Relaxed surfaces of IrNi (Pnma)

Miller indices refer to the conventional cell with roughly a = 4.6 Å, b = 4.2 Å, c = 10.5 Å. A slab's termination, or an adsorbate's site, needn't be the most stable one. Unless it was free, the lattice is the bulk crystal's, which may come from another functional.

A (100) slab (24 Ir and 24 Ni atoms, net moment 26.8 μB), relaxed in r2SCAN:
48
Lattice="4.2012 0 0 0 10.4434 0 0 0 26.6246" pbc="T T F"
Ir 3.151 0.621 7.339
Ir 3.151 3.242 7.294
Ni 3.151 5.876 7.36
Ni 3.151 8.447 7.394
Ni 1.05 1.989 7.93
Ni 1.05 4.556 7.867
Ir 1.05 7.141 7.937
Ir 1.05 9.773 7.879
Ir 3.151 1.979 9.517
Ir 3.151 4.584 9.471
Ni 3.151 7.188 9.551
Ni 3.151 9.782 9.557
Ni 1.05 0.663 10.209
Ir 1.05 8.49 10.208
Ni 1.05 3.262 10.308
Ir 1.05 5.857 10.254
Ir 3.151 0.675 11.774
Ir 3.151 3.276 11.816
Ni 3.151 5.872 11.789
Ni 3.151 8.497 11.758
Ni 1.05 4.577 12.544
Ir 1.05 7.192 12.514
Ir 1.05 9.81 12.517
Ni 1.05 1.975 12.59
Ni 3.151 7.196 14.034
Ir 3.151 1.97 14.111
Ir 3.151 4.588 14.107
Ni 3.151 9.799 14.081
Ni 1.05 0.65 14.836
Ir 1.05 8.497 14.809
Ni 1.05 3.275 14.867
Ir 1.05 5.897 14.851
Ni 3.151 8.483 16.317
Ir 3.151 0.636 16.371
Ir 3.151 3.268 16.417
Ni 3.151 5.884 16.416
Ni 1.05 1.967 17.073
Ni 1.05 4.561 17.067
Ir 1.05 7.2 17.107
Ir 1.05 9.806 17.153
Ir 3.151 1.919 18.687
Ir 3.151 4.551 18.745
Ni 3.151 7.211 18.694
Ni 3.151 9.777 18.758
Ni 1.05 3.225 19.231
Ni 1.05 0.654 19.265
Ir 1.05 5.842 19.286
Ir 1.05 8.464 19.33

A (010) slab (24 Ir and 24 Ni atoms, net moment 29.5 μB), relaxed in r2SCAN:
48
Lattice="4.6026 0 0 0 10.4434 0 0 0 24.8231" pbc="T T F"
Ni 1.93 0.642 7.214
Ni 4.181 1.946 7.186
Ni 1.88 3.276 7.186
Ni 4.231 4.58 7.214
Ir 1.896 5.883 7.226
Ir 4.218 7.161 7.184
Ir 1.917 8.504 7.184
Ir 4.197 9.782 7.226
Ir 0.396 0.644 9.244
Ir 2.668 1.955 9.241
Ir 0.367 3.267 9.241
Ir 2.697 4.578 9.244
Ni 0.361 5.891 9.287
Ni 2.712 7.204 9.257
Ni 0.41 8.461 9.257
Ni 2.663 9.774 9.287
Ni 1.926 0.668 11.369
Ni 4.186 1.967 11.358
Ni 1.884 3.255 11.358
Ni 4.227 4.554 11.369
Ir 1.918 5.856 11.356
Ir 4.224 7.185 11.365
Ir 1.922 8.48 11.365
Ir 4.219 9.809 11.356
Ir 0.383 0.635 13.467
Ir 2.68 1.963 13.458
Ir 0.379 3.259 13.458
Ir 2.684 4.587 13.467
Ni 0.375 5.89 13.455
Ni 2.718 7.189 13.465
Ni 0.417 8.476 13.465
Ni 2.676 9.775 13.455
Ni 1.94 0.669 15.536
Ni 4.241 4.552 15.536
Ni 4.192 1.982 15.567
Ni 1.891 3.239 15.567
Ir 1.905 5.866 15.579
Ir 4.236 7.176 15.582
Ir 1.934 8.489 15.582
Ir 4.207 9.799 15.579
Ir 0.405 0.661 17.597
Ir 2.686 1.939 17.639
Ir 0.384 3.282 17.639
Ir 2.707 4.56 17.597
Ni 0.372 5.864 17.609
Ni 2.723 7.168 17.637
Ni 0.422 8.497 17.637
Ni 2.673 9.801 17.609

A (104) slab (40 Ir and 40 Ni atoms, net moment 48.9 μB), relaxed in r2SCAN:
80
Lattice="4.2012 0 0 0 21.1661 0 0 0 24.1855" pbc="T T F"
Ir 1.05 2.552 7.24
Ir 1.05 5.21 7.234
Ni 1.05 7.83 7.299
Ir 1.05 18.443 7.32
Ir 1.05 21.025 7.302
Ni 1.05 10.517 7.383
Ni 1.05 15.782 7.382
Ni 1.05 13.125 7.464
Ni 3.151 1.217 7.805
Ni 3.151 3.838 7.774
Ni 3.151 6.497 7.839
Ir 3.151 9.134 7.903
Ir 3.151 11.776 7.947
Ir 3.151 14.485 7.918
Ir 3.151 17.144 7.865
Ni 3.151 19.811 7.885
Ir 1.05 1.264 9.434
Ir 1.05 3.893 9.416
Ir 1.05 6.549 9.45
Ir 1.05 9.189 9.479
Ni 1.05 11.798 9.536
Ni 1.05 14.486 9.52
Ni 1.05 17.116 9.514
Ni 1.05 19.755 9.486
Ni 3.151 2.599 10.183
Ni 3.151 5.211 10.174
Ni 3.151 7.833 10.207
Ni 3.151 10.496 10.203
Ir 3.151 13.134 10.162
Ir 3.151 15.794 10.181
Ir 3.151 18.45 10.193
Ir 3.151 21.112 10.165
Ni 1.05 2.583 11.707
Ir 1.05 5.231 11.727
Ir 1.05 7.867 11.735
Ir 1.05 13.191 11.735
Ni 1.05 15.811 11.721
Ni 1.05 18.481 11.732
Ni 1.05 21.129 11.72
Ir 1.05 10.513 11.754
Ir 3.151 19.809 12.432
Ir 3.151 1.289 12.451
Ir 3.151 3.925 12.459
Ni 3.151 6.573 12.479
Ni 3.151 9.194 12.466
Ni 3.151 11.841 12.454
Ni 3.151 14.512 12.465
Ir 3.151 17.132 12.45
Ni 1.05 1.323 13.979
Ni 1.05 3.945 14.012
Ni 1.05 6.557 14.002
Ir 1.05 9.21 14.02
Ir 1.05 11.872 13.992
Ir 1.05 14.528 14.004
Ir 1.05 17.188 14.024
Ni 1.05 19.827 13.983
Ni 3.151 18.524 14.649
Ir 3.151 2.607 14.736
Ni 3.151 10.568 14.699
Ni 3.151 13.206 14.672
Ni 3.151 15.837 14.666
Ir 3.151 21.134 14.706
Ir 3.151 5.263 14.769
Ir 3.151 7.892 14.752
Ir 1.05 18.547 16.238
Ir 1.05 0.022 16.282
Ni 1.05 2.659 16.347
Ni 1.05 10.511 16.3
Ir 1.05 13.178 16.32
Ir 1.05 15.837 16.267
Ni 1.05 5.318 16.412
Ni 1.05 7.94 16.381
Ni 3.151 17.197 16.721
Ni 3.151 14.541 16.803
Ni 3.151 19.805 16.802
Ni 3.151 1.326 16.887
Ir 3.151 6.605 16.946
Ir 3.151 9.298 16.883
Ir 3.151 11.879 16.866
Ir 3.151 3.946 16.951

A (011) slab (24 Ir and 24 Ni atoms, net moment 28.5 μB), relaxed in r2SCAN:
48
Lattice="4.6026 0 0 0 11.2568 0 0 0 25.5333" pbc="T T F"
Ni 1.857 5.074 7.329
Ni 0.444 10.702 7.329
Ni 2.669 0.6 7.78
Ni 4.235 6.228 7.78
Ir 0.371 1.742 8.209
Ir 1.93 7.371 8.209
Ir 2.669 2.968 8.6
Ir 4.235 8.596 8.6
Ir 0.343 4.171 9.037
Ir 1.959 9.799 9.037
Ir 2.7 5.403 9.604
Ir 4.204 11.032 9.604
Ni 1.916 0.996 10.133
Ni 0.385 6.624 10.133
Ni 4.151 2.232 10.589
Ni 2.753 7.86 10.589
Ni 1.841 3.41 11.034
Ni 0.46 9.038 11.034
Ni 4.238 4.617 11.545
Ni 2.666 10.245 11.545
Ir 0.366 0.204 12.034
Ir 1.936 5.832 12.034
Ir 2.661 1.432 12.525
Ir 4.243 7.061 12.525
Ir 0.36 2.628 13.008
Ir 1.941 8.256 13.008
Ir 2.667 3.857 13.499
Ir 4.237 9.485 13.499
Ni 0.365 5.072 13.988
Ni 1.937 10.7 13.988
Ni 4.142 0.651 14.5
Ni 2.762 6.279 14.5
Ni 1.85 1.828 14.944
Ni 0.452 7.457 14.944
Ni 4.217 3.065 15.4
Ni 2.687 8.693 15.4
Ir 1.903 4.285 15.929
Ir 0.399 9.914 15.929
Ir 4.26 5.518 16.497
Ir 2.644 11.146 16.497
Ir 0.368 1.092 16.933
Ir 1.933 6.721 16.933
Ir 2.672 2.318 17.325
Ir 4.231 7.947 17.325
Ni 0.368 3.461 17.753
Ni 1.933 9.089 17.753
Ni 2.746 4.615 18.205
Ni 4.158 10.243 18.205

A (103) slab (32 Ir and 32 Ni atoms, net moment 38.9 μB), relaxed in r2SCAN with the first 24 atoms held:
64
Lattice="4.2012 0 0 0 17.3124 0 0 0 25.6727" pbc="T T F"
Ir 3.151 3.738 10.877
Ni 1.05 10.391 10.993
Ir 3.151 6.378 11.22
Ir 1.05 13.03 11.358
Ir 3.151 9.002 11.566
Ir 1.05 15.652 11.687
Ir 3.151 11.624 11.895
Ir 1.05 0.964 12.033
Ni 3.151 14.263 12.26
Ir 1.05 3.604 12.376
Ni 3.151 16.873 12.597
Ni 1.05 6.205 12.713
Ni 3.151 2.171 12.96
Ni 1.05 8.842 13.07
Ni 3.151 4.808 13.317
Ni 1.05 11.452 13.433
Ir 3.151 7.409 13.653
Ni 1.05 14.062 13.769
Ir 3.151 10.049 13.996
Ir 1.05 16.701 14.134
Ir 3.151 12.673 14.342
Ir 1.05 2.011 14.464
Ir 3.151 15.294 14.671
Ir 1.05 4.634 14.81
Ni 1.05 16.349 7.358
Ni 1.05 1.565 7.713
Ni 3.151 14.954 7.945
Ir 3.151 0.169 8.084
Ni 1.05 4.123 8.153
Ni 1.05 6.735 8.425
Ir 3.151 2.748 8.467
Ir 1.05 9.373 8.684
Ir 3.151 5.391 8.806
Ir 1.05 11.915 9.019
Ir 3.151 8.028 9.091
Ir 1.05 14.551 9.206
Ni 3.151 10.654 9.447
Ir 1.05 17.25 9.631
Ni 3.151 13.194 9.779
Ni 1.05 2.523 10.019
Ni 3.151 15.807 10.184
Ni 1.05 5.178 10.381
Ni 3.151 1.145 10.53
Ni 1.05 7.775 10.701
Ni 3.151 0.64 14.999
Ir 1.05 7.243 15.177
Ni 3.151 3.234 15.319
Ni 1.05 9.866 15.454
Ni 3.151 5.818 15.645
Ni 1.05 12.548 15.867
Ni 3.151 8.488 16.032
Ni 1.05 15.141 16.293
Ir 3.151 11.202 16.529
Ni 1.05 0.362 16.572
Ir 3.151 13.794 16.714
Ir 1.05 2.968 16.933
Ir 3.151 16.395 16.984
Ir 1.05 5.597 17.23
Ir 3.151 1.631 17.336
Ni 3.151 4.251 17.603
Ir 1.05 8.228 17.573
Ir 1.05 10.767 17.791
Ni 3.151 6.852 17.886
Ni 3.151 9.317 18.262

A (210) slab (48 Ir and 48 Ni atoms, net moment 57.6 μB), relaxed in r2SCAN:
96
Lattice="9.5805 0 0 0 10.4434 0 0 0 24.763" pbc="T T F"
Ir 6.628 0.657 7.246
Ir 1.838 4.565 7.246
Ir 1.787 1.965 7.259
Ir 6.578 3.256 7.259
Ni 6.67 5.884 7.252
Ni 1.927 7.196 7.297
Ni 6.718 8.469 7.297
Ni 1.879 9.781 7.252
Ni 9.26 0.64 7.549
Ni 4.446 1.945 7.502
Ni 9.236 3.277 7.502
Ni 4.47 4.582 7.549
Ir 9.299 5.894 7.522
Ir 4.47 7.187 7.529
Ir 9.261 8.479 7.529
Ir 4.509 9.771 7.522
Ir 2.977 0.637 9.168
Ir 7.781 1.964 9.154
Ir 2.991 3.258 9.154
Ir 7.767 4.585 9.168
Ni 2.956 5.877 9.175
Ni 7.759 7.192 9.213
Ni 2.969 8.474 9.213
Ni 7.746 9.788 9.175
Ni 5.541 0.664 9.545
Ni 0.751 4.558 9.545
Ir 5.533 5.855 9.503
Ir 0.745 7.189 9.535
Ir 5.536 8.476 9.535
Ir 0.743 9.81 9.503
Ni 0.757 1.973 9.558
Ni 5.547 3.249 9.558
Ir 8.834 0.644 11.204
Ir 4.046 1.953 11.209
Ir 8.837 3.269 11.209
Ir 4.044 4.577 11.204
Ni 8.83 5.881 11.191
Ni 4.064 7.183 11.225
Ni 8.855 8.482 11.225
Ni 4.04 9.785 11.191
Ni 1.841 0.648 11.543
Ni 6.63 1.963 11.528
Ni 1.84 3.259 11.528
Ni 6.632 4.574 11.543
Ir 1.824 5.876 11.525
Ir 6.615 9.789 11.525
Ir 6.631 7.177 11.551
Ir 1.841 8.488 11.551
Ir 5.177 0.654 13.238
Ir 0.371 1.955 13.212
Ir 5.161 3.267 13.212
Ir 0.387 4.567 13.238
Ni 5.16 5.87 13.22
Ni 0.371 7.184 13.235
Ni 5.161 8.481 13.235
Ni 0.37 9.795 13.22
Ni 2.937 1.961 13.538
Ni 7.727 3.261 13.538
Ni 7.752 0.659 13.572
Ni 2.962 4.563 13.572
Ir 7.748 5.866 13.559
Ir 2.955 7.175 13.554
Ir 7.745 8.49 13.554
Ir 2.957 9.799 13.559
Ir 6.256 1.967 15.228
Ir 1.466 3.254 15.228
Ni 1.46 5.885 15.218
Ni 6.245 7.195 15.205
Ni 1.454 8.47 15.205
Ni 6.251 9.78 15.218
Ir 1.468 0.633 15.26
Ir 6.258 4.589 15.26
Ni 8.822 1.97 15.55
Ni 4.032 3.252 15.55
Ni 4.045 0.655 15.588
Ni 8.836 4.567 15.588
Ir 4.024 5.859 15.595
Ir 8.801 7.186 15.609
Ir 4.01 8.48 15.609
Ir 8.814 9.806 15.595
Ir 7.283 0.672 17.241
Ir 2.531 1.965 17.234
Ir 7.321 3.257 17.234
Ir 2.493 4.549 17.241
Ni 7.322 5.862 17.214
Ni 2.532 9.803 17.214
Ni 2.555 7.166 17.261
Ni 7.346 8.499 17.261
Ni 0.332 0.662 17.511
Ni 5.074 1.974 17.466
Ni 0.284 3.248 17.466
Ni 5.122 4.559 17.511
Ir 0.373 5.878 17.517
Ir 5.214 7.187 17.504
Ir 0.424 8.478 17.504
Ir 5.163 9.787 17.517

A (114) slab (48 Ir and 48 Ni atoms, net moment 62.1 μB), relaxed in r2SCAN:
96
Lattice="6.2317 0 0 -1.1339 16.2208 0 0 0 24.6769" pbc="T T F"
Ir 1.485 1.349 7.242
Ir -0.151 3.405 7.234
Ni 3.841 13.552 7.245
Ni 2.115 15.578 7.248
Ir 4.381 5.492 7.274
Ir 2.761 7.515 7.261
Ni 1.045 9.494 7.257
Ni -0.682 11.571 7.253
Ni 0.213 7.127 7.519
Ir 4.735 9.133 7.491
Ir 3.004 11.152 7.511
Ir -0.361 15.182 7.524
Ni 5.255 1.041 7.552
Ni 3.618 3.077 7.583
Ni 1.927 5.088 7.555
Ir 1.281 13.214 7.554
Ir 3.291 1.078 9.126
Ir -0.135 5.143 9.131
Ni 0.978 11.198 9.137
Ir 3.841 15.255 9.113
Ir 1.578 3.11 9.152
Ni 4.413 7.164 9.197
Ni 2.71 9.19 9.201
Ni -0.712 13.209 9.184
Ni 5.263 2.687 9.512
Ni 3.539 4.724 9.528
Ir 1.846 6.732 9.516
Ir 0.174 8.79 9.499
Ir 4.687 10.809 9.496
Ir 2.967 12.819 9.494
Ni 1.27 14.874 9.527
Ni 0.745 0.666 9.552
Ir 4.95 0.713 11.165
Ir 3.238 2.756 11.171
Ni 1.556 4.786 11.185
Ni -0.158 6.816 11.168
Ni 4.383 8.827 11.161
Ni 2.703 10.831 11.168
Ir 0.98 12.871 11.155
Ir -0.717 14.904 11.177
Ni 2.42 0.306 11.495
Ni 0.699 2.348 11.498
Ir 5.252 4.36 11.503
Ir 3.543 6.406 11.52
Ir 1.837 8.43 11.521
Ir 0.145 10.462 11.514
Ni 4.656 12.491 11.498
Ni 2.985 14.502 11.499
Ir 0.413 0.388 13.174
Ni 4.966 2.4 13.179
Ni 3.245 4.443 13.182
Ni 1.546 6.467 13.178
Ni -0.125 8.478 13.179
Ir 4.385 10.507 13.163
Ir 2.693 12.539 13.156
Ir 0.988 14.564 13.157
Ir 2.426 1.993 13.506
Ir 0.715 4.036 13.512
Ir 5.248 6.065 13.5
Ir 3.551 8.099 13.522
Ni 1.827 10.138 13.509
Ni 0.147 12.143 13.516
Ni 4.689 14.153 13.509
Ni 2.975 16.183 13.492
Ni 2.126 0.024 15.149
Ni 4.92 4.083 15.124
Ni 0.402 2.062 15.165
Ni 3.261 6.095 15.15
Ir 1.564 8.151 15.183
Ir -0.156 10.16 15.181
Ir 4.356 12.18 15.178
Ir 2.685 14.237 15.161
Ir 4.086 1.638 15.525
Ni 5.243 7.761 15.493
Ni 3.552 9.771 15.54
Ni 1.821 11.779 15.476
Ni 0.118 13.805 15.48
Ir 4.666 15.826 15.546
Ir 2.374 3.671 15.551
Ir 0.69 5.715 15.564
Ni 2.047 1.672 17.094
Ni 0.41 3.708 17.125
Ir 3.25 7.756 17.123
Ni 2.604 15.882 17.122
Ir 4.892 5.787 17.153
Ir 1.527 9.818 17.166
Ir -0.205 11.837 17.186
Ni 4.317 13.842 17.158
Ir 5.816 1.344 17.443
Ir 4.18 3.399 17.435
Ni 2.416 5.391 17.429
Ni 0.69 7.417 17.432
Ni 5.213 9.399 17.424
Ni 3.486 11.475 17.42
Ir 1.77 13.454 17.416
Ir 0.15 15.478 17.403
